Relaxed structures from a DFT study of these cases:
- N on O's site with added F near the interface of amorphous SiO2 on amorphous InGaZnO4 (model 2)
- N on O's site near the interface of amorphous SiO2 on amorphous InGaZnO4 (model 2)

They can include metastable forms and reference structures, such as a clean host or a free molecule. Learned potentials proposed many of the starting structures, and made any amorphous part.

A periodic cell (FGa20In20NO149Si35Zn20, charge +1, net moment 1 μB), relaxed in r2SCAN:
246
Lattice="11 0 0 0 11 0 0 0 26.7144" pbc="T T T"
In 10.99 9.029 0.033
O 6.995 1.468 0.148
In 8.421 5.81 0.09
O 3.525 9.035 0.147
Zn 9.029 1.155 0.214
O 7.248 3.971 0.536
Zn 10.733 3.512 0.588
O 6.717 6.917 0.742
Zn 5.887 0.181 0.931
O 6.777 9.487 0.889
O 9.74 10.535 0.974
Ga 2.544 10.508 1.081
Zn 2.659 7.548 1.215
O 9.723 7.788 1.255
Zn 2.365 2.542 1.685
O 3.953 6.226 1.676
O 4.228 0.05 1.765
O 9.556 2.408 1.788
O 1.435 9.169 1.792
O 1.03 4.072 1.991
O 1.624 0.843 2.137
O 9.089 5.322 2.089
In 8.478 9.213 2.226
Zn 10.709 6.557 2.327
Zn 10.568 0.708 2.418
In 7.891 3.431 2.556
In 5.715 6.652 2.574
O 1.482 6.829 2.934
O 3.501 3.298 2.983
In 2.824 5.228 3.154
O 6.605 1.994 3.346
O 7.463 7.632 3.444
Ga 4.563 10.247 3.422
O 8.928 10.791 3.512
O 6.75 5.062 3.63
Ga 1.633 8.59 3.608
In 0.043 3.578 3.743
O 3.538 8.74 3.694
Ga 8.491 5.98 3.813
O 6.356 10.168 3.751
Zn 4.818 2.373 3.994
Zn 1.923 0.824 4.211
O 0.151 1.618 4.244
Ga 7.359 0.644 4.386
O 9.14 4.058 4.378
O 4.425 6.239 4.413
O 10.055 6.751 4.407
O 3.863 0.603 4.462
O 0.921 10.002 4.595
Zn 10.074 0.051 5.107
O 1.524 4.64 5.052
Zn 6.879 8.666 5.095
Ga 5.734 5.131 5.304
Ga 3.713 7.698 5.442
O 1.789 7.778 5.536
O 8.611 1.294 5.63
O 4.588 3.626 5.583
O 5.027 8.99 5.962
Ga 2.777 3.627 6.075
In 0.27 6.33 6.05
O 6.632 6.717 6.133
O 8.29 9.545 6.106
O 6.159 0.957 6.219
O 2.367 1.812 6.202
In 8.988 3.201 6.346
O 7.041 4.216 6.402
Ga 1.081 9.466 6.442
In 4.302 0.045 6.473
O 10.962 10.948 6.886
O 3.943 6.674 7.048
O 9.537 5.298 7.052
Zn 6.12 2.678 7.218
O 2.685 9.875 7.241
Zn 7.826 0.355 7.27
Ga 0.874 1.478 7.261
Ga 7.725 5.78 7.317
O 10.837 2.978 7.358
Zn 5.55 7.739 7.477
O 10.86 8.327 7.464
Ga 9.027 8.812 7.579
O 2.812 4.091 7.849
O 8.026 2.251 8.125
O 1.039 6.091 8.164
Ga 2.936 5.918 8.354
O 8.225 7.352 8.361
Zn 10.809 4.572 8.455
O 4.449 0.604 8.56
Zn 3.356 2.479 8.799
O 8.279 10.068 8.792
O 1.721 1.305 8.916
O 5.391 3.09 8.965
O 7.205 5.22 9.081
O 5.362 8.666 9.076
In 3.52 9.715 9.147
Ga 0.63 7.816 9.226
O 2.53 7.748 9.59
Ga 8.606 2.679 9.796
Ga 8.712 6.173 9.842
Ga 5.652 4.665 9.886
O 4.077 5.685 9.867
F 1.1 3.61 10.003
O 9.922 1.415 10.133
O 0.436 9.612 10.065
Zn 9.686 10.47 10.056
O 9.514 4.363 10.171
In 5.348 1.365 10.344
Ga 0.697 1.527 10.335
O 10.319 7.075 10.28
In 6.947 8.902 10.347
O 3.669 2.548 10.809
O 3.424 10.544 11.039
O 7.361 2.141 11.095
Ga 3.683 7.112 11.151
O 7.855 7.074 11.214
N 1.277 4.195 11.322
O 6.039 10.638 11.3
O 8.635 9.7 11.58
Ga 3.236 3.978 11.776
O 5.822 4.692 11.755
In 1.549 10.019 11.778
O 5.309 7.897 11.858
O 0.985 1.127 12.047
Zn 10.434 4.727 12.023
In 9.613 7.955 12.311
O 2.702 8.256 12.341
O 3.182 5.746 12.393
In 7.532 0.361 12.522
Zn 6.971 3.388 12.648
In 4.389 9.694 12.749
In 6.645 6.4 12.799
O 10.759 6.356 12.936
Zn 1.454 7.074 13.274
O 0.311 9.08 13.358
O 6.166 1.898 13.511
O 2.841 3.407 13.49
O 8.162 4.732 13.457
O 10.393 3.468 13.651
O 8.986 0.755 13.814
In 1.079 2.165 13.827
O 2.45 10.538 13.796
O 8.114 7.59 13.869
O 5.668 10.523 14.147
In 3.489 5.141 14.42
O 5.338 6.256 14.487
Si 1.155 9.913 14.519
Si 9.201 4.106 14.591
Si 5.625 1.029 14.78
O 0.182 0.139 14.976
Si 9.539 0.037 15.121
O 2.159 6.563 15.159
O 4.162 1.508 15.282
O 8.985 9.539 15.304
O 8.273 3.067 15.418
Si 8.18 8.151 15.39
O 1.671 2.539 15.701
O 4.055 8.27 15.655
O 9.854 5.041 15.76
Si 5.338 7.282 15.781
O 1.48 9.001 15.802
O 6.631 8.206 15.892
O 6.615 1.175 16.064
Si 2.545 7.836 16.118
Si 3.181 2.429 16.162
O 3.921 3.991 16.214
O 9.207 0.838 16.474
Si 7.998 1.9 16.503
O 8.923 7.284 16.51
O 5.098 6.251 17.01
Si 9.417 5.87 17.093
Si 4.668 4.771 17.495
O 3.143 1.958 17.687
O 2.575 7.572 17.689
O 5.931 3.915 17.922
O 8.234 5.118 17.904
O 8.008 2.473 18.007
O 10.579 6.179 18.173
O 0.734 0.801 18.422
Si 7.429 3.875 18.546
O 3.619 4.861 18.686
Si 1.998 1.792 18.81
O 1.384 3.215 19.265
Si 2.578 7.948 19.267
O 9.861 9.787 19.26
O 2.999 9.48 19.529
Si 10.84 0.069 19.578
Si 10.852 6.565 19.736
O 1.12 7.558 19.813
O 2.874 1.115 19.994
O 3.637 7.054 20.078
O 7.412 3.909 20.152
Si 3.785 5.461 20.195
O 9.9 1.15 20.358
O 9.666 7.436 20.433
O 0.118 5.167 20.528
Si 9.27 9.001 20.603
Si 2.543 10.645 20.571
Si 1.244 4.003 20.675
O 5.257 5.229 20.734
O 0.945 10.538 20.651
O 7.676 9.064 20.953
O 2.644 4.736 21.066
Si 6.502 4.458 21.384
Si 9.369 0.601 21.799
O 0.96 2.863 21.784
O 9.798 9.989 21.837
O 7.746 0.552 21.892
O 3.165 10.549 22.029
O 5.888 3.236 22.241
Si 7.214 10.024 22.21
O 7.32 5.495 22.276
O 5.621 9.89 22.299
O 10.017 1.519 22.955
Si 4.399 10.632 23.041
Si 0.443 2.264 23.183
O 4.908 1.11 23.43
O 9.605 4.991 23.402
O 8.816 7.417 23.364
Si 8.255 5.896 23.529
Si 5.329 2.646 23.617
O 7.812 9.738 23.7
O 1.377 1.218 24.018
O 3.968 3.383 24.173
O 0.463 3.481 24.232
O 0.932 6.01 24.265
Si 8.858 8.688 24.369
O 3.895 9.927 24.394
Si 10.77 4.899 24.491
O 6.481 2.862 24.75
O 3.202 7.356 24.789
O 10.295 9.204 24.82
O 7.559 5.661 24.938
Si 2.047 6.377 25.377
O 5.574 8.299 25.439
Si 3.996 8.654 25.367
Si 1.213 1.265 25.643
Si 3.47 3.534 25.702
O 8.157 8.208 25.784
O 2.748 4.965 25.905
O 10.238 4.918 26.046
O 10.796 1.827 26.196
O 2.392 2.362 26.239
O 1.54 10.803 26.246
Si 6.378 2.932 26.369
Si 6.73 8.253 26.532
O 1.292 7.149 26.584
O 4.767 3.192 26.663

A periodic cell (FGa20In20NO149Si35Zn20, charge +2), relaxed in r2SCAN:
246
Lattice="11 0 0 0 11 0 0 0 26.7144" pbc="T T T"
In 10.994 9.009 0.023
In 8.465 5.82 0.123
O 3.55 9.019 0.138
Zn 9.05 1.148 0.212
O 7.018 1.485 0.162
Zn 10.781 3.501 0.566
O 7.268 3.977 0.568
O 6.752 6.917 0.754
Zn 5.888 0.174 0.868
O 6.764 9.477 0.891
O 9.739 10.518 0.972
Ga 2.562 10.485 1.053
Zn 2.69 7.527 1.195
O 9.719 7.767 1.258
O 4.242 0.049 1.74
Zn 2.408 2.505 1.681
O 3.971 6.194 1.67
O 9.629 2.409 1.838
O 1.459 9.148 1.778
O 1.083 4.05 1.976
O 1.627 0.815 2.135
O 9.137 5.295 2.13
In 8.466 9.204 2.223
Zn 10.723 6.565 2.344
Zn 10.593 0.664 2.41
In 7.923 3.412 2.568
In 5.736 6.614 2.568
O 1.497 6.803 2.942
O 3.49 3.244 3.046
In 2.829 5.19 3.123
O 6.653 1.98 3.38
O 7.479 7.602 3.449
Ga 4.612 10.214 3.376
O 8.963 10.779 3.514
O 6.789 5.033 3.637
Ga 1.682 8.568 3.581
In 0.032 3.52 3.672
O 3.59 8.702 3.666
O 6.399 10.143 3.747
Ga 8.515 5.96 3.838
Zn 4.859 2.335 3.997
Zn 1.979 0.792 4.156
O 0.219 1.608 4.324
O 3.913 0.552 4.44
Ga 7.399 0.622 4.409
O 9.186 4.024 4.435
O 4.455 6.184 4.405
O 10.058 6.75 4.453
O 0.961 9.969 4.572
Zn 10.123 0.017 5.086
O 1.528 4.598 5.061
Zn 6.899 8.628 5.084
Ga 5.785 5.097 5.307
Ga 3.753 7.645 5.418
O 1.836 7.743 5.525
O 4.651 3.592 5.608
O 8.678 1.254 5.667
Ga 2.836 3.626 6.034
In 0.325 6.271 6.024
O 5.055 8.934 5.961
O 2.47 1.804 6.14
O 8.305 9.496 6.1
O 6.209 0.912 6.211
O 6.68 6.65 6.156
In 9.044 3.145 6.402
O 7.092 4.156 6.407
Ga 1.107 9.391 6.402
In 4.364 10.99 6.443
O 0 10.897 6.867
O 3.976 6.623 7.035
O 9.64 5.152 7.116
Ga 1.073 1.312 7.166
Zn 6.111 2.641 7.232
O 2.682 9.909 7.214
Zn 7.852 0.288 7.274
Ga 7.781 5.68 7.33
O 10.875 8.281 7.436
Zn 5.579 7.681 7.479
Ga 9.035 8.718 7.552
O 10.902 2.784 7.791
O 2.776 4.034 7.827
O 8.011 2.208 8.109
O 1.132 6.133 8.131
Ga 2.996 5.829 8.337
O 8.247 7.245 8.348
O 4.448 0.604 8.543
Zn 10.958 4.661 8.611
Zn 3.299 2.466 8.847
O 8.304 9.974 8.77
O 1.711 1.211 8.941
O 5.365 3.058 8.987
O 5.388 8.672 9.046
O 7.295 5.05 9.119
In 3.546 9.731 9.114
Ga 0.673 7.796 9.2
Ga 0.21 2.019 9.516
O 2.565 7.827 9.654
Ga 8.427 2.727 9.795
O 4.157 5.724 9.82
Ga 5.666 4.622 9.919
Ga 8.756 6.09 9.857
O 0.449 9.576 10.022
Zn 9.71 10.389 10.035
O 9.674 1.328 10.201
O 9.589 4.277 10.172
O 10.335 7.056 10.217
In 6.987 8.849 10.316
In 5.218 1.344 10.413
F 1.546 4.511 10.439
O 3.601 2.621 10.839
O 3.465 10.634 11.028
O 7.243 2.177 11.113
Ga 3.705 7.136 11.11
O 7.881 7.009 11.201
N 0.401 2.676 11.349
O 6.064 10.608 11.282
Ga 2.956 4.076 11.637
O 8.64 9.643 11.559
In 1.579 10.045 11.658
O 5.85 4.702 11.769
O 5.349 7.859 11.803
O 0.789 1.708 11.994
Zn 10.582 4.478 12.122
O 3.11 5.806 12.318
In 9.646 7.854 12.269
In 7.608 0.404 12.382
O 2.747 8.381 12.4
In 4.513 9.656 12.636
Zn 6.859 3.362 12.747
O 10.86 6.225 12.795
In 6.675 6.349 12.813
Zn 1.51 7.038 13.18
O 0.196 9.15 13.211
O 6.078 1.793 13.449
O 2.456 3.557 13.355
O 1.927 0.022 13.598
O 8.094 4.623 13.581
O 10.31 3.303 13.813
O 8.199 7.457 13.859
O 8.755 0.616 13.961
In 1.044 2.106 14.153
O 5.374 10.495 14.248
In 3.401 5.109 14.37
O 5.264 6.231 14.428
Si 0.916 10.026 14.404
Si 5.459 1.025 14.748
Si 9.133 4.002 14.712
O 10.961 0.136 15.129
O 2.121 6.59 15.099
O 4.003 1.645 15.165
Si 9.332 10.912 15.259
Si 8.153 8.01 15.387
O 9.057 9.337 15.384
O 4.018 8.31 15.522
O 8.234 2.987 15.595
O 1.519 9.097 15.553
Si 5.281 7.317 15.677
O 6.577 8.242 15.694
O 9.851 4.991 15.793
O 1.696 2.798 15.896
Si 2.512 7.909 15.994
O 6.375 1.221 16.077
O 4.008 4.064 16.199
Si 3.221 2.545 16.25
O 8.887 0.629 16.614
Si 7.787 1.808 16.61
O 8.645 7.074 16.583
O 5.068 6.38 16.975
Si 9.435 5.788 17.152
Si 4.73 4.887 17.475
O 2.504 7.737 17.578
O 3.261 1.981 17.737
O 6.041 4.113 17.881
O 7.782 2.321 18.132
O 8.499 4.889 18.098
O 10.627 6.312 18.109
O 0.809 0.861 18.425
Si 7.442 3.811 18.638
O 3.678 4.888 18.665
Si 2.077 1.841 18.843
Si 2.597 8.033 19.176
O 9.919 9.847 19.236
O 1.459 3.267 19.27
O 3.016 9.558 19.48
Si 10.892 0.127 19.57
Si 10.89 6.633 19.693
O 1.176 7.6 19.786
O 3.701 7.134 19.918
O 2.926 1.167 20.045
O 7.346 3.863 20.233
Si 3.812 5.55 20.155
O 9.942 1.208 20.339
O 9.711 7.498 20.405
O 0.124 5.216 20.463
Si 9.312 9.061 20.574
Si 2.581 10.681 20.575
Si 1.274 4.084 20.661
O 0.982 10.596 20.657
O 5.26 5.318 20.76
O 7.718 9.12 20.924
O 2.647 4.875 21.033
Si 6.454 4.486 21.433
Si 9.406 0.654 21.78
O 1.006 2.963 21.797
O 9.834 10.042 21.815
O 7.785 0.601 21.888
O 3.2 10.533 22.028
Si 7.258 10.068 22.192
O 5.801 3.277 22.271
O 7.3 5.494 22.331
O 5.666 9.926 22.29
O 10.064 1.568 22.933
Si 4.432 10.633 23.042
Si 0.486 2.31 23.174
O 9.607 4.99 23.422
O 8.819 7.421 23.373
O 4.912 1.111 23.467
Si 5.303 2.655 23.649
Si 8.26 5.902 23.558
O 7.853 9.765 23.682
O 1.41 1.248 24.012
O 3.941 3.376 24.211
O 0.483 3.492 24.263
O 0.934 6.021 24.266
Si 8.875 8.702 24.361
O 3.933 9.908 24.388
Si 10.778 4.907 24.502
O 6.467 2.887 24.771
O 3.214 7.34 24.787
O 10.32 9.202 24.811
O 7.588 5.678 24.983
Si 2.05 6.375 25.377
O 5.591 8.26 25.435
Si 4.019 8.633 25.354
Si 1.226 1.263 25.633
Si 3.467 3.54 25.738
O 8.175 8.247 25.787
O 2.736 4.966 25.935
O 10.264 4.924 26.066
O 10.805 1.813 26.199
O 1.553 10.799 26.232
O 2.397 2.356 26.272
Si 6.387 2.952 26.389
Si 6.747 8.243 26.527
O 1.301 7.152 26.586
O 4.772 3.204 26.7

A periodic cell (FGa20In20NO149Si35Zn20, charge +2), relaxed in r2SCAN:
246
Lattice="11 0 0 0 11 0 0 0 26.7144" pbc="T T T"
In 8.36 5.75 0.022
In 0.005 9.071 0.069
Zn 9.011 1.198 0.207
O 6.981 1.458 0.162
O 3.539 9.063 0.181
O 7.23 3.951 0.525
Zn 10.725 3.544 0.585
O 6.717 6.905 0.741
Zn 5.875 0.151 0.912
O 6.811 9.486 0.897
O 9.74 10.606 1.043
Ga 2.563 10.546 1.109
Zn 2.653 7.597 1.243
O 9.761 7.907 1.343
Zn 2.343 2.571 1.67
O 3.94 6.255 1.659
O 4.237 0.09 1.794
O 9.543 2.44 1.783
O 1.443 9.22 1.82
O 1.019 4.1 1.994
O 9.082 5.37 2.043
O 1.632 0.873 2.197
Zn 10.716 6.573 2.296
In 8.459 9.25 2.29
Zn 10.552 0.769 2.455
In 7.88 3.456 2.554
In 5.708 6.672 2.562
O 3.499 3.319 2.95
O 1.493 6.876 2.904
In 2.821 5.253 3.148
O 6.607 2.037 3.389
O 7.455 7.659 3.447
Ga 4.579 10.281 3.451
O 8.975 10.865 3.543
O 6.749 5.088 3.607
Ga 1.62 8.634 3.636
O 3.535 8.784 3.682
O 6.39 10.204 3.741
In 0.051 3.637 3.766
Ga 8.489 6.01 3.782
Zn 4.8 2.403 3.982
O 0.123 1.649 4.211
Zn 1.921 0.894 4.305
Ga 7.323 0.694 4.449
O 9.13 4.085 4.356
O 4.428 6.269 4.38
O 10.072 6.755 4.361
O 3.872 0.629 4.504
O 0.88 10.06 4.623
O 1.546 4.678 5.014
Zn 6.889 8.676 5.114
Zn 10.07 0.051 5.166
Ga 5.726 5.161 5.288
Ga 3.719 7.73 5.419
O 1.794 7.837 5.494
O 4.575 3.65 5.558
O 8.642 1.312 5.662
O 5.038 9.027 5.937
In 0.254 6.388 6.036
Ga 2.768 3.666 6.08
O 6.632 6.75 6.103
O 8.347 9.571 6.053
O 6.199 0.973 6.215
O 2.295 1.858 6.182
In 8.984 3.273 6.349
O 7.027 4.244 6.376
In 4.334 0.048 6.515
Ga 1.086 9.512 6.468
O 10.984 0.03 6.909
O 9.513 5.354 7.042
O 3.958 6.697 6.994
Zn 6.113 2.72 7.213
Zn 7.862 0.407 7.324
O 10.836 3.067 7.311
Ga 7.707 5.822 7.313
O 2.687 9.909 7.257
Ga 0.868 1.565 7.376
O 10.848 8.37 7.41
Zn 5.544 7.745 7.477
Ga 9.025 8.839 7.572
O 2.854 4.141 7.836
O 1.051 6.149 8.02
O 7.993 2.296 8.109
Ga 2.948 5.987 8.342
O 8.181 7.408 8.361
Zn 10.819 4.618 8.475
O 4.411 0.63 8.571
O 8.34 10.128 8.764
Zn 3.364 2.567 8.867
O 1.671 1.56 9.036
O 5.388 3.087 8.956
O 7.186 5.237 9.045
O 5.41 8.758 9.018
Ga 0.643 7.815 9.181
In 3.52 9.687 9.171
O 2.542 7.706 9.51
Ga 8.599 2.677 9.805
O 4.175 5.765 9.787
Ga 8.701 6.147 9.831
Ga 5.655 4.661 9.917
F 1.262 4.642 10.022
O 0.485 9.576 9.998
Zn 9.787 10.538 10.037
O 9.966 1.469 10.071
O 9.484 4.357 10.133
O 10.313 7.067 10.198
In 6.998 8.898 10.312
In 5.344 1.315 10.377
Ga 0.672 1.939 10.519
O 3.78 2.628 10.825
O 3.453 10.543 11.048
O 7.351 2.101 11.082
N 1.057 3.709 11.185
Ga 3.706 7.011 11.158
O 7.879 7.09 11.191
O 6.064 10.586 11.289
O 8.694 9.709 11.519
O 5.95 4.712 11.737
In 1.54 10.052 11.731
Ga 2.886 3.8 11.835
O 5.31 7.841 11.856
O 0.913 1.059 12.104
Zn 10.482 4.582 12.07
O 3.084 5.603 12.317
In 9.645 7.942 12.255
O 2.692 8.193 12.257
In 7.545 0.316 12.52
Zn 6.967 3.353 12.667
O 10.792 6.296 12.801
In 6.703 6.382 12.794
In 4.379 9.612 12.754
Zn 1.491 6.976 13.207
O 0.309 9.019 13.289
O 6.173 1.849 13.513
O 8.188 4.681 13.477
O 2.779 3.282 13.575
O 10.391 3.385 13.719
O 8.99 0.697 13.827
O 8.18 7.551 13.845
O 2.455 10.437 13.779
In 1.016 2.017 13.938
O 5.675 10.469 14.12
In 3.526 5.042 14.367
O 5.336 6.192 14.434
Si 1.147 9.81 14.476
Si 9.194 4.048 14.63
Si 5.634 0.964 14.778
O 0.186 0.042 14.967
O 2.184 6.47 15.097
Si 9.538 10.975 15.134
O 4.176 1.432 15.305
O 8.986 9.484 15.33
Si 8.187 8.093 15.377
O 8.25 3.026 15.454
O 4.045 8.203 15.6
Si 5.33 7.217 15.732
O 1.446 8.878 15.747
O 1.668 2.408 15.787
O 9.861 4.996 15.778
O 6.621 8.146 15.817
O 6.639 1.083 16.055
Si 2.542 7.744 16.069
Si 3.199 2.353 16.191
O 3.922 3.926 16.199
O 9.237 0.802 16.477
Si 7.998 1.834 16.518
O 8.887 7.22 16.516
O 5.106 6.189 16.962
Si 9.406 5.819 17.11
Si 4.671 4.717 17.472
O 2.58 7.518 17.647
O 3.194 1.922 17.732
O 5.928 3.86 17.915
O 8.236 5.044 17.911
O 7.989 2.393 18.027
O 10.558 6.156 18.189
O 0.753 0.778 18.442
Si 7.421 3.807 18.547
O 3.625 4.836 18.664
Si 2.023 1.763 18.833
Si 2.581 7.924 19.22
O 1.406 3.189 19.278
O 9.85 9.779 19.286
O 2.995 9.46 19.482
Si 10.851 0.047 19.593
Si 10.858 6.553 19.742
O 1.124 7.547 19.777
O 2.874 1.081 20.035
O 3.642 7.042 20.04
O 7.406 3.85 20.154
Si 3.802 5.452 20.165
O 9.928 1.135 20.386
O 0.146 5.16 20.538
O 9.687 7.426 20.466
Si 9.282 8.989 20.633
Si 2.546 10.592 20.564
Si 1.273 3.996 20.676
O 5.283 5.241 20.694
O 0.948 10.484 20.657
O 7.689 9.049 20.997
O 2.677 4.726 21.059
Si 6.512 4.464 21.361
Si 9.39 0.592 21.824
O 0.987 2.871 21.803
O 7.767 0.546 21.934
O 9.808 9.977 21.875
O 3.165 10.451 22.024
O 7.362 5.517 22.213
Si 7.228 10.021 22.243
O 5.876 3.285 22.262
O 5.637 9.893 22.346
O 10.037 1.52 22.977
Si 4.386 10.628 23.038
Si 0.46 2.273 23.192
O 4.839 1.137 23.376
O 9.619 4.984 23.394
O 8.866 7.412 23.388
Si 8.27 5.895 23.486
Si 5.292 2.657 23.605
O 7.812 9.721 23.743
O 1.388 1.226 24.043
O 3.945 3.403 24.189
O 0.482 3.49 24.251
O 0.931 6.035 24.289
Si 8.872 8.681 24.391
O 3.902 9.963 24.428
Si 10.78 4.908 24.486
O 6.443 2.821 24.754
O 3.204 7.383 24.833
O 7.522 5.638 24.871
O 10.288 9.245 24.872
Si 2.042 6.403 25.404
Si 4.007 8.682 25.389
O 5.586 8.33 25.465
Si 1.204 1.286 25.658
Si 3.455 3.557 25.715
O 8.184 8.154 25.804
O 2.735 4.986 25.934
O 10.223 4.934 26.038
O 10.784 1.842 26.212
O 2.373 2.387 26.269
O 1.531 10.834 26.295
Si 6.348 2.91 26.365
Si 6.753 8.248 26.542
O 1.284 7.181 26.612
O 4.748 3.196 26.678

A periodic cell (FGa20In20NO149Si35Zn20, charge +2), relaxed in r2SCAN:
246
Lattice="11 0 0 0 11 0 0 0 26.7144" pbc="T T T"
In 8.373 5.746 0.043
In 0.012 9.042 0.07
Zn 9.02 1.172 0.202
O 6.986 1.445 0.155
O 3.54 9.04 0.169
O 7.235 3.939 0.536
Zn 10.726 3.521 0.589
O 6.716 6.893 0.747
Zn 5.879 0.146 0.912
O 6.796 9.469 0.902
O 9.743 10.575 1.037
Ga 2.566 10.516 1.101
Zn 2.664 7.559 1.228
O 9.759 7.864 1.333
Zn 2.348 2.548 1.668
O 3.949 6.222 1.672
O 4.242 0.053 1.794
O 9.544 2.409 1.781
O 1.452 9.187 1.813
O 1.021 4.068 2
O 9.086 5.338 2.058
O 1.636 0.847 2.187
Zn 10.712 6.546 2.318
In 8.454 9.209 2.276
Zn 10.546 0.733 2.459
In 7.883 3.424 2.558
In 5.713 6.638 2.574
O 1.493 6.84 2.906
O 3.487 3.286 2.973
In 2.822 5.227 3.155
O 6.603 2.004 3.389
Ga 4.585 10.238 3.445
O 7.461 7.621 3.452
O 8.969 10.828 3.522
O 6.754 5.054 3.621
Ga 1.632 8.589 3.626
O 3.542 8.743 3.704
In 0.059 3.589 3.772
Ga 8.495 5.971 3.798
O 6.391 10.166 3.761
Zn 4.797 2.367 3.993
O 0.116 1.596 4.211
Zn 1.923 0.845 4.277
O 9.134 4.035 4.359
O 4.427 6.229 4.404
O 10.075 6.711 4.389
O 3.88 0.585 4.5
Ga 7.316 0.665 4.454
O 0.89 10.004 4.609
O 1.534 4.655 5.034
Zn 6.904 8.63 5.123
Zn 10.028 10.927 5.16
Ga 5.734 5.119 5.3
Ga 3.721 7.686 5.444
O 1.792 7.778 5.513
O 4.578 3.616 5.574
O 8.646 1.252 5.665
O 5.059 8.971 5.955
O 8.415 9.497 6.011
O 2.287 1.837 6.121
Ga 2.769 3.641 6.076
In 0.261 6.337 6.072
O 6.624 6.706 6.127
O 6.211 0.949 6.224
In 8.991 3.216 6.344
O 7.038 4.203 6.387
Ga 1.102 9.45 6.456
In 4.367 10.995 6.5
O 10.967 10.946 6.874
O 9.532 5.292 7.037
O 3.93 6.659 7.037
O 2.71 9.865 7.224
Zn 7.859 0.399 7.348
Ga 0.858 1.492 7.272
Zn 6.116 2.695 7.255
O 10.838 2.996 7.322
Ga 7.727 5.779 7.312
Zn 5.534 7.699 7.505
O 10.88 8.322 7.457
Ga 9.045 8.805 7.565
O 2.825 4.084 7.847
O 8.012 2.284 8.122
O 1.034 6.081 8.138
O 8.23 7.355 8.338
Ga 2.927 5.922 8.377
Zn 10.804 4.57 8.492
O 4.452 0.622 8.55
O 8.3 10.078 8.741
Zn 3.339 2.479 8.815
O 1.724 1.257 8.896
O 5.386 3.088 8.995
O 5.373 8.726 9.039
O 7.184 5.237 9.057
Ga 0.635 7.8 9.242
In 3.502 9.723 9.159
O 2.532 7.744 9.56
Ga 8.604 2.682 9.817
O 4.124 5.737 9.837
Ga 8.689 6.172 9.845
F 1.006 3.501 9.921
Ga 5.652 4.675 9.913
Zn 9.694 10.473 10.048
O 9.932 1.412 10.058
O 0.437 9.595 10.051
O 9.484 4.37 10.153
Ga 0.704 1.581 10.329
O 10.297 7.083 10.272
In 5.303 1.373 10.398
In 6.911 8.902 10.379
O 3.627 2.581 10.799
O 3.424 10.569 11.039
O 7.357 2.134 11.096
N 1.284 4.525 11.052
Ga 3.688 7.096 11.156
O 7.848 7.097 11.204
O 6.025 10.646 11.309
O 8.622 9.717 11.55
Ga 2.993 3.977 11.734
O 5.898 4.723 11.745
In 1.537 10.042 11.766
O 5.308 7.912 11.852
O 0.966 1.133 12.035
Zn 10.549 4.75 11.98
In 9.612 7.981 12.303
O 2.694 8.262 12.306
O 3.18 5.742 12.394
In 7.521 0.364 12.536
Zn 6.984 3.398 12.659
In 6.665 6.405 12.809
In 4.372 9.69 12.77
O 10.769 6.384 12.926
Zn 1.481 7.065 13.274
O 0.304 9.098 13.333
O 6.155 1.907 13.499
O 2.772 3.4 13.47
O 8.155 4.758 13.47
O 10.398 3.502 13.608
O 9.009 0.75 13.795
In 1.039 2.16 13.834
O 2.456 10.526 13.783
O 8.126 7.61 13.857
O 5.677 10.532 14.14
In 3.512 5.105 14.395
O 5.342 6.25 14.475
Si 1.156 9.906 14.506
Si 9.212 4.127 14.573
Si 5.623 1.039 14.777
O 0.192 0.139 14.969
Si 9.546 0.038 15.114
O 2.183 6.545 15.136
O 4.156 1.505 15.277
O 8.986 9.545 15.299
O 8.305 3.061 15.389
Si 8.186 8.155 15.386
O 4.059 8.268 15.638
O 1.662 2.524 15.703
O 9.868 5.046 15.751
Si 5.338 7.274 15.771
O 1.475 8.976 15.774
O 6.635 8.194 15.881
O 6.623 1.194 16.05
Si 2.551 7.82 16.1
Si 3.171 2.415 16.166
O 3.911 3.978 16.206
O 9.214 0.841 16.464
Si 8.012 1.91 16.487
O 8.94 7.289 16.497
O 5.088 6.243 16.997
Si 9.419 5.872 17.086
Si 4.662 4.763 17.485
O 3.135 1.942 17.69
O 2.571 7.566 17.673
O 5.927 3.907 17.907
O 8.219 5.129 17.877
O 8.022 2.486 17.989
O 10.568 6.171 18.181
O 0.725 0.793 18.438
Si 7.427 3.881 18.526
O 3.617 4.85 18.68
Si 1.995 1.78 18.821
O 1.384 3.205 19.274
Si 2.573 7.943 19.251
O 9.851 9.782 19.286
O 2.991 9.476 19.518
Si 10.834 0.061 19.596
Si 10.851 6.56 19.74
O 1.115 7.557 19.801
O 2.87 1.103 20.007
O 7.411 3.911 20.135
O 3.631 7.051 20.064
Si 3.786 5.459 20.185
O 9.898 1.14 20.385
O 0.126 5.165 20.537
O 9.671 7.428 20.455
Si 9.273 8.991 20.628
Si 2.538 10.629 20.573
Si 1.251 4.001 20.678
O 5.261 5.24 20.725
O 0.94 10.526 20.666
O 7.68 9.049 20.99
O 2.653 4.731 21.067
Si 6.512 4.474 21.364
Si 9.374 0.59 21.827
O 0.967 2.868 21.799
O 7.752 0.54 21.941
O 9.799 9.976 21.87
O 3.161 10.512 22.032
O 7.35 5.523 22.233
Si 7.217 10.011 22.241
O 5.905 3.268 22.253
O 5.625 9.881 22.335
O 10.028 1.512 22.98
Si 4.392 10.633 23.042
Si 0.453 2.262 23.191
O 4.879 1.126 23.398
O 9.61 4.968 23.403
O 8.871 7.403 23.399
Si 8.268 5.889 23.503
Si 5.32 2.653 23.604
O 7.802 9.707 23.739
O 1.386 1.215 24.035
O 3.965 3.392 24.181
O 0.478 3.476 24.252
O 0.928 6.017 24.282
Si 8.866 8.677 24.396
O 3.903 9.949 24.421
Si 10.775 4.893 24.491
O 6.467 2.832 24.755
O 3.203 7.368 24.813
O 7.529 5.638 24.893
O 10.281 9.245 24.877
Si 2.046 6.384 25.389
Si 4.006 8.664 25.377
O 5.584 8.306 25.457
Si 1.21 1.269 25.652
Si 3.466 3.54 25.705
O 8.178 8.157 25.811
O 2.744 4.971 25.921
O 10.227 4.917 26.046
O 10.791 1.824 26.212
O 2.382 2.371 26.259
O 1.538 10.816 26.285
Si 6.359 2.903 26.366
Si 6.744 8.232 26.543
O 1.291 7.16 26.6
O 4.755 3.179 26.673
